Relaxed point defects in Ti2NbC3 (Pnma)

Each is one defect in a periodic cell, named by the atoms that it adds and removes. Nearby atoms may have rearranged, and its site needn't be the most stable one. Unless it was free, the lattice is the bulk crystal's, which may come from another functional.

Cl in place of one C atom (C47ClNb16Ti32), relaxed in PBEsol:
96
Lattice="-6.1514 -8.7044 0 6.1514 -8.7044 0 6.1514 0 9.232" pbc="T T T"
Ti 0.779 -16.319 0.748
C 0.753 -14.136 0.783
Nb -2.298 -11.966 0.78
Ti 0.771 -11.966 0.767
Nb 3.854 -11.968 0.78
C -2.283 -9.794 0.784
C 0.753 -9.795 0.787
C 3.866 -9.796 0.787
Nb -2.306 -7.615 0.762
Ti 0.772 -7.615 0.788
Nb 3.844 -7.615 0.802
C -2.283 -5.436 0.784
C 0.753 -5.435 0.787
C 3.866 -5.434 0.787
Ti 0.77 -3.264 0.767
C 0.753 -1.094 0.783
C 2.309 -16.319 2.319
Ti -0.777 -14.117 2.284
Ti 2.313 -14.143 2.315
C -0.766 -11.965 2.313
C 2.31 -11.961 2.301
Ti -3.838 -9.791 2.315
Ti -0.746 -9.807 2.286
Ti 2.313 -9.799 2.318
Ti 5.374 -9.817 2.284
C -0.741 -7.615 2.287
C 2.31 -7.615 2.301
C 5.359 -7.615 2.286
Ti -0.746 -5.423 2.286
Ti 2.313 -5.431 2.318
C -0.766 -3.265 2.313
C 2.31 -3.269 2.301
Ti -2.175 -7.615 3.696
Nb 6.788 -7.615 3.682
C 0.797 -14.146 3.835
C 3.825 -14.145 3.836
Nb 0.77 -11.947 3.825
Ti 3.852 -11.946 3.837
C -2.327 -9.789 3.836
C 0.795 -9.789 3.83
C 3.825 -9.794 3.829
C 6.949 -9.788 3.835
Nb 0.807 -7.615 3.838
Ti 3.81 -7.615 3.849
C 0.795 -5.441 3.83
C 3.825 -5.436 3.829
Nb 0.77 -3.283 3.825
Ti 3.852 -3.283 3.837
Nb 5.371 -14.148 5.395
Ti 2.319 -13.932 5.383
C 5.363 -11.966 5.401
C 2.328 -11.929 5.402
Ti 8.47 -10.002 5.383
Nb -0.78 -9.787 5.395
Ti 2.315 -9.781 5.383
Nb 5.377 -9.789 5.392
C -0.795 -7.615 5.403
C 2.328 -7.615 5.402
C 5.371 -7.615 5.398
Cl 8.507 -7.615 5.438
Ti 2.315 -5.449 5.383
Nb 5.377 -5.441 5.392
C 2.328 -3.301 5.402
C 5.363 -3.264 5.401
C 3.844 -14.144 6.927
Ti 6.904 -11.986 6.944
Ti 3.854 -11.947 6.929
C 0.773 -9.794 6.922
C 3.843 -9.793 6.929
C 6.923 -9.789 6.918
C 9.996 -9.79 6.927
Ti 0.799 -7.615 6.934
Ti 3.813 -7.615 6.917
C 0.773 -5.436 6.922
C 3.843 -5.437 6.929
C 6.923 -5.441 6.918
Ti 3.854 -3.283 6.929
Ti 6.904 -3.243 6.944
Ti 4.019 -16.319 7.093
Ti 6.765 -7.615 7.081
C 5.401 -11.967 8.444
C 2.289 -7.615 8.45
C 8.436 -7.615 8.429
C 5.401 -3.263 8.444
C 5.44 -16.319 8.477
Ti 5.409 -14.122 8.484
C 2.286 -11.963 8.451
C 8.437 -11.971 8.451
Nb 2.297 -9.799 8.452
Ti 5.376 -9.809 8.48
Nb 8.45 -9.788 8.457
C 5.374 -7.615 8.47
Nb 2.297 -5.431 8.452
Ti 5.376 -5.421 8.48
Nb 8.45 -5.442 8.457
Ti 5.409 -1.108 8.484
